Relaxed structures from a DFT study of Cl on O's site in amorphous InGaZnO4 (cooled at 270 K/ps)

They can include metastable forms and reference structures, such as a clean host or a free molecule. Learned potentials proposed many of the starting structures, and made any amorphous part.

A periodic cell (1 Cl, 24 Ga, 24 In, 95 O and 24 Zn atoms, charge +1), relaxed in r2SCAN:
168
Lattice="12.9558 0 0 0 12.9558 0 0 0 12.9558" pbc="T T T"
O 4.474 4.402 0.154
Zn 4.636 11.916 0.249
Ga 10.082 5.226 0.434
O 9.326 6.891 0.416
O 10.672 1.505 0.573
Zn 4.476 2.167 0.624
Zn 7.589 3.458 0.751
Ga 1.933 10.757 0.781
Ga 5.188 6.053 0.853
O 6.006 10.611 0.922
O 11.735 4.65 0.99
O 7.902 12.817 1.087
Zn 12.495 0.147 1.23
O 3.612 6.987 1.201
O 2.59 1.469 1.258
O 9.321 3.865 1.42
In 0.413 5.848 1.384
O 9.735 9.795 1.409
O 1.747 4.269 1.454
O 12.207 7.814 1.451
O 0.403 11.369 1.546
O 4.891 0.275 1.617
O 6.148 2.588 1.758
Ga 11.003 3.007 1.789
Zn 9.703 7.924 1.923
In 11.83 10.031 1.882
O 12.68 1.9 1.996
O 3.177 10.235 2.004
Ga 6.578 0.747 2.109
Ga 1.427 2.615 2.106
Zn 8.877 11.43 2.117
O 6.048 5.432 2.35
Zn 3.633 8.315 2.564
O 5.574 8.5 2.849
Ga 5.966 10.26 2.768
Zn 3.343 0.513 2.876
Cl 10.804 12.327 2.957
Ga 5.469 3.821 3.085
O 0.944 6.289 3.362
O 7.641 10.724 3.383
O 3.701 3.848 3.489
O 10.202 7.085 3.493
O 11.143 3.259 3.616
Zn 6.099 6.872 3.695
O 7.096 0.579 3.841
Zn 2.652 5.478 3.837
In 12.245 7.407 3.834
O 12.385 9.464 3.793
Ga 3.124 10.712 3.828
O 1.45 2.176 3.94
O 4.893 11.304 3.875
O 2.14 12.225 3.969
Zn 12.42 1.964 4.079
O 4.266 1.429 4.324
O 2.985 8.976 4.387
O 6.596 3.523 4.493
O 4.328 6.459 4.622
Ga 7.609 1.973 4.893
Ga 2.976 2.695 4.939
O 7.415 6.708 5.048
Ga 8.071 11.101 5.1
Zn 10.658 3.878 5.335
In 9.304 7.582 5.313
In 5.333 12.874 5.267
O 12.207 0.666 5.485
O 9.168 9.691 5.516
In 1.29 0.149 5.62
O 8.98 2.936 5.571
O 2.367 4.45 5.625
In 7.848 4.774 5.603
Ga 4.061 8.074 5.579
Zn 12.328 9.677 5.654
O 9.082 12.579 5.653
O 11.48 7.73 5.892
O 5.467 9.065 6.246
Zn 4.007 5.426 6.345
O 9.796 5.634 6.25
Ga 10.797 12.781 6.293
O 6.658 1.354 6.401
O 2.434 1.644 6.447
O 12.173 4.416 6.401
O 6.732 11.518 6.363
O 3.941 12.132 6.662
O 11.414 11.086 6.763
Ga 1.007 4.598 6.892
O 3.262 7.135 6.945
O 0.839 9.514 6.895
Ga 11.625 6.173 6.971
Ga 6.715 8.318 7.428
O 0.475 6.318 7.476
O 8.539 7.97 7.474
In 9.769 9.815 7.498
In 7.906 12.865 7.529
O 4.883 4.344 7.621
O 7.444 4.507 7.609
In 4.891 10.642 7.746
O 1.042 12.439 7.653
O 10.001 0.566 7.91
In 1.682 7.97 7.909
In 6.246 2.644 7.982
In 3.077 0.479 8.132
O 5.726 6.981 8.134
Zn 8.871 5.904 8.154
O 1.82 3.772 8.287
In 12.939 10.62 8.393
Zn 10.525 2.23 8.734
O 10.732 6.396 8.737
O 3.418 9.385 8.688
O 12.404 2.069 8.759
O 11.284 9.31 8.792
O 6.386 9.559 8.818
O 8.777 11.147 8.829
O 4.384 1.959 8.89
Ga 6.25 5.371 8.874
Ga 0.182 0.452 8.993
O 7.1 0.946 9.133
O 9.745 3.855 9.177
In 3.631 3.979 9.252
O 4.165 12.038 9.454
In 4.289 7.653 9.574
O 11.973 12.119 9.67
O 7.809 5.95 9.832
O 2.144 7.224 9.818
O 1.752 0.955 9.867
O 6.345 3.572 9.928
Ga 10.864 7.927 9.853
In 9.947 12.529 9.907
In 0.851 3.061 9.996
Ga 10.936 5.003 10.031
Zn 7.834 9.784 10.02
O 4.768 5.646 10.144
O 12.688 4.788 10.179
O 1.028 10.438 10.2
In 5.359 0.727 10.39
In 3.06 10.517 10.527
Ga 1.003 6.057 10.651
O 10.328 1.45 10.821
In 8.306 3.665 10.751
O 2.305 4.5 10.83
O 12.282 7.292 10.796
O 9.311 8.359 10.758
O 4.218 8.881 11.414
Zn 12.723 11.285 11.418
Zn 5.524 4.431 11.522
O 9.916 5.005 11.547
In 8 6.74 11.749
O 4.038 1.688 11.772
O 9.103 12.182 11.832
O 5.919 12.285 11.762
Zn 11.951 1.673 11.958
O 0.694 2.554 12.013
O 7.647 9.892 11.951
In 2.061 0.886 12.076
O 7.875 2.148 12.172
O 7.272 4.786 12.329
Zn 9.652 9.626 12.34
O 0.074 12.948 12.297
In 12.833 8.321 12.437
O 11.593 10.025 12.41
O 2.855 11.779 12.421
Ga 9.249 1.016 12.466
O 1.289 6.504 12.491
Zn 2.937 7.83 12.563
Ga 7.386 11.645 12.577
Zn 2.551 4.376 12.696
O 6.176 7.222 12.73
Zn 5.84 9.089 12.652
O 1.657 9.274 12.723

A periodic cell (1 Cl, 24 Ga, 24 In, 95 O and 24 Zn atoms, charge +1), relaxed in HSE06:
168
Lattice="12.9558 0 0 0 12.9558 0 0 0 12.9558" pbc="T T T"
O 4.47 4.42 0.144
Zn 4.646 11.921 0.251
Ga 10.076 5.227 0.436
O 9.313 6.888 0.426
O 10.677 1.535 0.551
Zn 4.477 2.139 0.627
Zn 7.597 3.454 0.736
Ga 5.192 6.063 0.841
Ga 1.936 10.743 0.779
O 5.989 10.603 0.929
O 11.727 4.657 0.996
O 7.882 12.799 1.099
Zn 12.528 0.123 1.244
O 3.633 7.011 1.197
O 2.589 1.46 1.255
O 9.321 3.873 1.424
O 1.73 4.261 1.438
In 0.407 5.839 1.38
O 12.22 7.815 1.448
O 9.754 9.79 1.422
O 0.401 11.333 1.544
O 4.892 0.28 1.623
O 6.152 2.589 1.754
Ga 10.999 3.01 1.786
Zn 9.671 7.92 1.935
In 11.835 10.009 1.897
O 12.685 1.89 1.981
O 3.161 10.231 2.018
Ga 6.578 0.746 2.114
Ga 1.427 2.609 2.092
Zn 8.879 11.429 2.121
O 6.032 5.439 2.343
Zn 3.654 8.328 2.575
Ga 5.969 10.271 2.773
Zn 3.339 0.513 2.888
O 5.584 8.515 2.885
Cl 10.818 12.322 2.941
Ga 5.464 3.829 3.072
O 0.919 6.274 3.354
O 7.644 10.73 3.393
O 3.7 3.839 3.49
O 10.203 7.103 3.503
O 11.148 3.233 3.608
Zn 6.097 6.866 3.698
O 7.089 0.603 3.845
Zn 2.638 5.463 3.839
In 12.239 7.401 3.829
O 12.384 9.447 3.8
Ga 3.128 10.712 3.835
O 1.451 2.171 3.922
O 4.89 11.314 3.875
O 2.14 12.217 3.998
Zn 12.423 1.934 4.06
O 4.262 1.417 4.342
O 2.995 8.986 4.407
O 6.573 3.553 4.496
O 4.318 6.466 4.625
Ga 7.575 2.007 4.886
Ga 2.966 2.68 4.931
O 7.436 6.699 5.028
Ga 8.079 11.096 5.108
Zn 10.649 3.882 5.312
In 9.306 7.579 5.32
In 5.341 12.872 5.273
O 12.209 0.641 5.477
O 8.959 2.967 5.535
O 9.16 9.679 5.537
In 1.281 0.138 5.632
O 2.357 4.434 5.623
In 7.838 4.783 5.614
Ga 4.066 8.076 5.589
Zn 12.328 9.652 5.667
O 9.097 12.561 5.663
O 11.482 7.712 5.883
Zn 3.988 5.418 6.333
O 9.79 5.644 6.255
O 5.459 9.064 6.275
Ga 10.804 12.768 6.302
O 6.66 1.376 6.403
O 2.422 1.628 6.441
O 12.162 4.41 6.393
O 6.743 11.538 6.352
O 3.975 12.146 6.688
O 11.417 11.073 6.772
Ga 0.991 4.583 6.882
O 0.827 9.488 6.925
Ga 11.615 6.162 6.968
O 3.275 7.134 6.956
O 0.469 6.303 7.456
O 8.53 7.978 7.484
Ga 6.712 8.345 7.462
In 9.769 9.816 7.505
In 7.907 12.878 7.518
O 4.881 4.355 7.622
O 7.434 4.522 7.61
O 1.046 12.423 7.65
In 4.878 10.641 7.761
O 9.999 0.568 7.909
In 1.677 7.938 7.896
In 6.231 2.647 7.988
In 3.078 0.483 8.126
Zn 8.86 5.931 8.157
O 5.741 7.018 8.201
O 1.812 3.777 8.28
In 12.938 10.606 8.403
O 12.428 2.055 8.748
O 10.732 6.394 8.743
O 3.427 9.378 8.7
Zn 10.55 2.223 8.761
O 11.272 9.306 8.798
O 6.409 9.621 8.806
O 8.8 11.157 8.823
O 4.37 1.968 8.889
Ga 6.237 5.374 8.874
Ga 0.199 0.44 8.99
O 7.056 0.931 9.105
O 9.754 3.845 9.202
In 3.618 3.984 9.234
O 4.144 12.037 9.461
In 4.257 7.641 9.587
O 11.987 12.113 9.664
O 7.806 5.932 9.848
O 2.123 7.215 9.804
O 1.761 0.951 9.856
O 6.339 3.58 9.915
Ga 10.858 7.925 9.86
In 9.972 12.521 9.889
In 0.851 3.061 9.983
Ga 10.934 5.007 10.038
Zn 7.84 9.824 10.028
O 4.744 5.637 10.132
O 12.682 4.778 10.195
O 1.038 10.449 10.194
In 5.339 0.708 10.373
In 3.058 10.511 10.523
In 8.287 3.724 10.733
Ga 0.996 6.048 10.658
O 10.393 1.428 10.795
O 2.299 4.498 10.814
O 12.272 7.29 10.806
O 9.304 8.35 10.768
O 4.208 8.878 11.407
Zn 12.73 11.276 11.422
Zn 5.519 4.444 11.512
O 9.913 5.031 11.55
O 4.044 1.662 11.772
In 8.002 6.739 11.755
O 9.094 12.237 11.801
O 5.922 12.3 11.76
Zn 11.991 1.66 11.983
O 0.733 2.538 11.987
O 7.666 9.933 11.959
In 2.078 0.872 12.061
O 7.92 2.188 12.137
O 7.26 4.799 12.332
O 0.106 12.934 12.31
Ga 9.295 1.064 12.397
In 12.825 8.314 12.441
Zn 9.656 9.605 12.354
O 11.593 10.011 12.4
O 2.86 11.763 12.425
O 1.279 6.5 12.494
Zn 2.926 7.837 12.572
Zn 5.849 9.101 12.644
Ga 7.401 11.687 12.562
Zn 2.553 4.369 12.684
O 6.188 7.233 12.723
O 1.64 9.27 12.719

A periodic cell (24 Ga, 24 In, 96 O and 24 Zn atoms), relaxed in r2SCAN:
168
Lattice="12.9558 0 0 0 12.9558 0 0 0 12.9558" pbc="T T T"
O 4.441 4.424 0.176
Zn 4.624 11.95 0.289
O 10.61 1.492 0.499
Ga 10.077 5.22 0.487
O 9.327 6.886 0.457
Zn 4.426 2.174 0.662
Zn 7.541 3.457 0.711
Ga 1.956 10.75 0.821
Ga 5.197 6.043 0.904
O 6.018 10.633 0.939
Zn 12.332 0.071 1.127
O 7.908 12.876 1.069
O 11.674 4.594 1.192
O 2.532 1.454 1.25
O 3.644 7.004 1.299
O 9.257 3.853 1.387
In 0.406 5.78 1.438
O 9.745 9.823 1.434
O 1.691 4.159 1.509
O 12.171 7.7 1.511
O 0.453 11.401 1.562
O 4.891 0.307 1.652
O 6.135 2.605 1.755
Ga 10.875 2.903 1.787
Zn 9.806 7.955 1.921
O 3.231 10.27 2.03
In 11.754 10.274 2.019
Ga 6.588 0.784 2.132
O 12.557 1.79 2.06
Ga 1.286 2.499 2.164
Zn 9.066 11.643 2.166
O 6.106 5.451 2.38
O 10.893 12.216 2.462
Zn 3.727 8.371 2.626
Ga 6.078 10.294 2.79
Zn 3.328 0.589 2.921
O 5.672 8.537 2.909
Ga 5.626 3.82 3.152
O 7.767 10.81 3.339
O 0.975 6.292 3.39
O 10.479 2.493 3.548
O 10.211 7.08 3.508
Zn 11.339 0.78 3.556
O 3.865 3.938 3.575
Zn 6.153 6.876 3.748
O 7.201 0.603 3.832
Zn 2.711 5.517 3.829
In 12.263 7.438 3.8
O 12.383 9.505 3.815
O 1.611 2.091 3.936
Ga 3.191 10.78 3.857
O 4.982 11.323 3.894
O 2.202 12.278 4.027
O 4.403 1.482 4.313
O 6.905 3.498 4.425
O 3.024 9.045 4.419
O 4.353 6.533 4.657
Ga 7.853 1.921 4.923
Ga 3.093 2.741 4.908
O 7.471 6.645 5.083
Ga 8.164 11.133 5.076
Zn 10.952 3.221 5.255
In 9.309 7.608 5.312
In 5.43 12.909 5.264
In 1.175 0.479 5.434
O 12.031 0.712 5.385
O 9.235 9.713 5.534
O 2.383 4.471 5.599
Ga 4.05 8.124 5.633
O 9.161 12.648 5.551
In 8.05 4.723 5.675
Zn 12.336 9.639 5.684
O 9.133 2.858 5.843
O 11.512 7.718 5.873
O 12.165 4.327 6.197
Zn 4.006 5.457 6.343
O 5.449 9.114 6.307
O 6.835 11.519 6.339
O 6.75 1.376 6.394
O 2.494 1.718 6.426
O 9.764 5.765 6.41
Ga 10.794 12.751 6.383
O 4.078 12.195 6.702
Ga 0.983 4.513 6.81
O 11.429 11.068 6.792
Ga 11.569 6.09 6.893
O 0.852 9.471 6.914
O 3.237 7.152 6.976
O 0.4 6.206 7.414
O 8.508 8.048 7.529
Ga 6.689 8.372 7.488
In 9.801 9.79 7.544
O 0.988 12.546 7.528
O 4.858 4.351 7.613
O 7.433 4.513 7.639
In 7.896 12.86 7.561
In 4.865 10.668 7.818
O 9.968 0.526 7.946
In 1.582 7.866 7.906
In 6.239 2.65 7.976
In 3.047 0.493 8.076
Zn 8.85 6.05 8.22
O 5.715 7.007 8.158
O 1.769 3.783 8.278
In 0.046 10.66 8.367
O 12.353 2.103 8.726
O 3.404 9.391 8.73
Zn 10.456 2.212 8.776
O 10.755 6.422 8.803
O 11.342 9.32 8.829
O 8.785 11.124 8.848
Ga 0.167 0.493 8.939
O 4.364 1.962 8.883
Ga 6.227 5.377 8.869
O 6.367 9.603 8.88
O 7.049 0.939 9.14
O 9.732 3.861 9.218
In 3.595 3.97 9.237
O 4.109 12.057 9.48
In 4.232 7.645 9.58
O 11.992 12.134 9.629
O 1.722 0.98 9.842
O 2.093 7.175 9.8
O 6.304 3.595 9.927
O 7.781 5.982 9.864
Ga 10.922 7.947 9.914
In 9.967 12.466 9.939
In 0.815 3.073 9.995
Ga 10.912 5.019 10.063
O 4.724 5.65 10.129
Zn 7.848 9.773 10.055
O 1.052 10.467 10.183
O 12.662 4.794 10.264
In 5.316 0.727 10.405
In 3.067 10.511 10.572
In 8.265 3.708 10.746
Ga 0.984 6.054 10.734
O 10.281 1.411 10.79
O 9.342 8.377 10.792
O 2.292 4.464 10.856
O 12.315 7.318 10.903
Zn 12.729 11.258 11.389
Zn 5.468 4.46 11.523
O 4.189 8.849 11.456
O 9.913 5.006 11.596
O 4.004 1.685 11.797
In 8 6.761 11.794
O 9.074 12.142 11.841
O 5.906 12.285 11.782
Zn 11.9 1.66 11.91
O 0.635 2.542 12.009
O 7.627 9.865 11.98
In 2.02 0.88 12.085
O 7.823 2.158 12.123
O 0.032 12.936 12.248
O 7.224 4.807 12.32
Ga 9.159 0.99 12.445
Zn 9.652 9.659 12.385
O 11.593 10.05 12.41
O 2.851 11.774 12.439
O 1.323 6.459 12.566
In 12.802 8.341 12.579
Ga 7.354 11.615 12.63
Zn 2.507 4.316 12.742
Zn 2.936 7.81 12.655
Zn 5.822 9.088 12.677
O 6.166 7.225 12.772
O 1.659 9.259 12.769

A periodic cell (1 Cl, 24 Ga, 24 In, 95 O and 24 Zn atoms, charge -1), relaxed in r2SCAN:
168
Lattice="12.9558 0 0 0 12.9558 0 0 0 12.9558" pbc="T T T"
O 4.499 4.416 0.165
Zn 4.573 11.833 0.337
Ga 10.07 5.234 0.505
O 9.303 6.882 0.503
O 10.603 1.41 0.586
Zn 4.492 2.204 0.574
Zn 7.552 3.481 0.751
Ga 5.257 6.056 0.841
Ga 1.878 10.768 0.788
O 6.079 10.588 0.912
O 11.706 4.526 0.978
O 7.913 12.841 1.049
Zn 12.28 0.075 1.107
O 9.617 9.851 1.11
O 2.62 1.486 1.185
O 3.677 6.995 1.158
O 9.287 3.83 1.431
In 0.357 5.77 1.387
O 1.775 4.271 1.478
O 12.075 7.525 1.486
O 4.922 0.276 1.594
O 0.389 11.437 1.6
O 6.134 2.591 1.77
Ga 10.943 2.933 1.8
Zn 9.87 8.143 1.841
O 3.305 10.225 1.825
O 12.671 1.815 1.907
Ga 1.386 2.59 1.97
Zn 9.03 11.399 1.987
Ga 6.602 0.753 2.099
O 6.08 5.419 2.354
Zn 3.75 8.282 2.518
Ga 6.2 10.184 2.735
Zn 3.382 0.587 2.814
O 5.694 8.459 2.842
Ga 5.527 3.815 3.139
Cl 10.719 12.501 3.059
O 7.834 10.723 3.344
O 0.93 6.306 3.351
O 10.179 7.282 3.471
O 11.096 3.089 3.62
O 3.763 3.874 3.559
Zn 6.146 6.817 3.736
In 12.245 7.528 3.716
Ga 3.41 10.701 3.659
In 0.236 11.442 3.664
O 7.121 0.592 3.834
O 1.46 2.208 3.812
Zn 2.606 5.447 3.805
O 5.136 11.26 3.824
O 2.364 12.16 3.767
Zn 12.479 1.823 3.938
O 12.633 9.521 3.99
O 4.285 1.445 4.317
O 3.062 9.008 4.258
O 6.754 3.543 4.477
O 4.321 6.458 4.594
Ga 7.661 1.949 4.929
Ga 2.932 2.67 4.898
O 7.439 6.665 5.106
Ga 8.127 11.14 5.08
In 5.354 12.873 5.233
In 9.296 7.624 5.305
Ga 4.002 8.063 5.53
O 9.222 9.732 5.528
Zn 10.903 3.196 5.553
O 2.298 4.422 5.613
In 1.001 0.174 5.665
O 9.03 2.858 5.705
In 8.016 4.744 5.7
O 9.038 12.644 5.695
O 11.874 1.221 5.778
O 11.476 7.697 5.87
Zn 12.292 9.512 5.858
O 5.384 9.075 6.208
Zn 3.945 5.416 6.309
O 6.741 11.485 6.325
O 6.628 1.343 6.395
O 2.315 1.594 6.356
Ga 10.717 12.899 6.398
O 12.098 4.378 6.453
O 9.707 5.811 6.483
O 3.961 12.16 6.633
O 11.396 11.19 6.784
Ga 0.947 4.572 6.899
O 3.159 7.132 6.86
Ga 11.547 6.152 7.007
O 0.891 9.533 6.97
Ga 6.618 8.339 7.393
O 0.414 6.291 7.479
O 8.447 8.112 7.516
In 9.777 9.852 7.517
O 4.807 4.353 7.612
O 7.387 4.431 7.633
In 7.821 12.835 7.561
In 4.809 10.64 7.719
O 1.005 12.515 7.72
In 1.638 7.926 7.948
O 9.87 0.594 8.012
In 6.199 2.643 7.973
In 3.021 0.503 8.07
O 5.666 6.977 8.101
O 1.755 3.727 8.286
Zn 8.856 6.216 8.274
In 12.942 10.684 8.396
O 11.355 9.265 8.693
O 3.39 9.358 8.702
O 4.333 1.954 8.841
Zn 10.449 2.235 8.841
Ga 6.216 5.362 8.833
O 6.259 9.553 8.799
O 8.733 11.129 8.83
O 12.331 2.109 8.905
O 10.765 6.524 8.871
Ga 0.154 0.51 9.077
O 7.01 0.922 9.144
O 9.739 3.895 9.244
In 3.576 3.972 9.248
O 4.111 12.053 9.413
In 4.268 7.658 9.617
O 11.917 12.156 9.631
O 7.745 5.964 9.833
O 2.112 7.197 9.841
O 1.746 1.005 9.891
O 6.294 3.56 9.934
Zn 7.781 9.702 9.91
In 9.893 12.499 9.939
Ga 10.977 8.119 10.041
In 0.814 3.13 10.07
Ga 10.893 5.093 10.084
O 4.747 5.66 10.128
O 1.055 10.512 10.173
O 12.649 4.85 10.277
In 5.286 0.719 10.388
In 3.062 10.553 10.514
O 9.229 8.331 10.679
In 8.263 3.691 10.754
O 2.31 4.459 10.845
Ga 0.909 6.162 10.765
O 10.231 1.42 10.865
O 12.298 7.338 11.051
Zn 12.661 11.256 11.341
Zn 5.491 4.442 11.497
O 4.115 8.894 11.459
O 9.858 5.057 11.598
O 11.359 9.863 11.63
O 4.006 1.717 11.739
In 8.048 6.742 11.775
O 7.466 9.897 11.791
O 9.004 12.14 11.816
O 5.806 12.292 11.805
Zn 11.865 1.65 11.924
In 2.026 0.888 12.068
O 0.597 2.505 12.054
O 7.819 2.165 12.174
Zn 9.48 9.726 12.187
O 0.005 12.886 12.24
O 7.23 4.803 12.332
O 2.804 11.771 12.417
Ga 9.126 0.965 12.516
O 1.413 6.38 12.564
Zn 2.801 7.862 12.607
Zn 5.794 9.079 12.594
Ga 7.289 11.606 12.564
Zn 2.6 4.6 12.722
O 6.19 7.229 12.693
In 12.503 8.539 12.736
O 1.454 9.254 12.831

A periodic cell (1 Cl, 24 Ga, 24 In, 95 O and 24 Zn atoms, charge -1), relaxed in HSE06:
168
Lattice="12.9558 0 0 0 12.9558 0 0 0 12.9558" pbc="T T T"
O 4.494 4.423 0.15
Zn 4.589 11.858 0.321
Ga 10.066 5.228 0.5
O 9.294 6.87 0.504
O 10.603 1.415 0.582
Zn 4.491 2.187 0.572
Zn 7.561 3.48 0.74
Ga 5.259 6.056 0.823
Ga 1.895 10.76 0.796
O 6.079 10.595 0.907
O 11.701 4.528 0.975
O 7.908 12.848 1.046
Zn 12.306 0.058 1.125
O 9.578 9.854 1.119
O 2.621 1.482 1.181
O 3.692 7.003 1.152
O 9.29 3.833 1.431
In 0.349 5.759 1.383
O 1.759 4.264 1.465
O 12.092 7.52 1.473
O 4.928 0.287 1.596
O 0.421 11.431 1.625
O 6.137 2.599 1.768
Ga 10.943 2.932 1.789
Zn 9.844 8.141 1.831
O 3.313 10.203 1.828
O 12.676 1.816 1.886
Ga 1.388 2.583 1.961
Zn 9.032 11.415 1.996
Ga 6.606 0.762 2.099
O 6.064 5.425 2.343
Zn 3.781 8.284 2.521
Ga 6.21 10.2 2.728
Zn 3.381 0.58 2.82
O 5.716 8.477 2.854
Ga 5.517 3.827 3.129
Cl 10.751 12.49 3.057
O 0.91 6.296 3.341
O 7.835 10.743 3.352
O 10.203 7.324 3.473
O 11.106 3.074 3.603
O 3.758 3.861 3.565
Zn 6.155 6.818 3.727
In 12.257 7.552 3.693
Ga 3.429 10.689 3.653
In 0.279 11.436 3.679
O 7.117 0.625 3.833
O 1.457 2.198 3.797
Zn 2.589 5.428 3.804
O 5.144 11.269 3.822
O 2.379 12.134 3.755
Zn 12.478 1.802 3.919
O 12.687 9.52 4.013
O 4.273 1.427 4.337
O 3.084 9.007 4.267
O 6.725 3.577 4.483
O 4.325 6.459 4.595
Ga 7.625 1.99 4.923
Ga 2.916 2.647 4.894
O 7.473 6.661 5.071
Ga 8.133 11.138 5.087
In 5.362 12.872 5.238
In 9.308 7.627 5.296
Zn 10.893 3.194 5.524
Ga 4.013 8.057 5.535
O 9.212 9.722 5.545
O 2.284 4.403 5.611
In 0.96 0.166 5.7
O 9.012 2.893 5.666
In 8.007 4.761 5.71
O 9.05 12.628 5.707
O 11.864 1.209 5.776
O 11.478 7.692 5.861
Zn 12.299 9.5 5.871
O 5.373 9.076 6.236
Zn 3.927 5.403 6.292
O 6.75 11.508 6.311
O 6.628 1.363 6.394
O 2.29 1.576 6.355
O 12.083 4.375 6.445
Ga 10.717 12.89 6.412
O 9.696 5.832 6.489
O 3.99 12.178 6.66
O 11.397 11.182 6.798
Ga 0.928 4.558 6.889
O 3.171 7.127 6.864
Ga 11.539 6.148 6.991
O 0.876 9.511 7.012
Ga 6.61 8.376 7.43
O 0.406 6.28 7.456
O 8.434 8.131 7.534
In 9.773 9.855 7.52
In 7.819 12.848 7.549
O 4.798 4.367 7.617
O 7.362 4.435 7.625
In 4.779 10.64 7.734
O 1.001 12.501 7.735
In 1.636 7.894 7.932
O 9.862 0.592 8.019
In 6.18 2.646 7.975
In 3.015 0.507 8.067
O 5.684 7.016 8.171
O 1.74 3.734 8.284
Zn 8.851 6.257 8.281
In 12.933 10.67 8.416
O 3.395 9.347 8.718
O 11.332 9.273 8.712
O 4.315 1.964 8.837
Ga 6.207 5.365 8.834
O 6.273 9.628 8.785
O 8.748 11.141 8.823
O 12.348 2.09 8.91
Zn 10.467 2.218 8.878
O 10.766 6.515 8.873
Ga 0.166 0.493 9.096
O 6.962 0.909 9.113
In 3.559 3.977 9.231
O 9.742 3.876 9.266
O 4.081 12.05 9.422
In 4.235 7.64 9.632
O 11.922 12.147 9.642
O 7.747 5.949 9.841
O 2.095 7.181 9.822
O 1.753 1 9.891
O 6.295 3.565 9.922
Zn 7.779 9.745 9.916
In 9.905 12.488 9.934
Ga 10.966 8.103 10.039
In 0.811 3.128 10.064
Ga 10.888 5.085 10.083
O 4.725 5.647 10.118
O 1.059 10.518 10.176
O 12.642 4.84 10.286
In 5.263 0.7 10.368
In 3.055 10.543 10.516
In 8.249 3.727 10.742
O 9.229 8.324 10.694
O 2.302 4.455 10.83
Ga 0.905 6.149 10.764
O 10.267 1.39 10.86
O 12.301 7.34 11.037
Zn 12.666 11.247 11.353
Zn 5.489 4.448 11.486
O 4.108 8.888 11.451
O 9.856 5.07 11.596
O 4.011 1.687 11.738
O 11.372 9.859 11.672
In 8.05 6.738 11.777
O 7.473 9.917 11.791
O 8.999 12.161 11.802
O 5.82 12.308 11.794
Zn 11.887 1.628 11.948
O 0.619 2.488 12.031
In 2.035 0.88 12.062
O 7.86 2.193 12.153
Zn 9.487 9.719 12.197
O 7.223 4.81 12.33
O 0.028 12.873 12.258
O 2.811 11.761 12.422
Ga 9.147 0.98 12.487
O 1.404 6.377 12.561
Zn 2.795 7.866 12.623
Zn 5.804 9.084 12.583
Ga 7.295 11.623 12.563
Zn 2.596 4.6 12.713
O 6.199 7.232 12.684
In 12.52 8.515 12.724
O 1.448 9.257 12.836
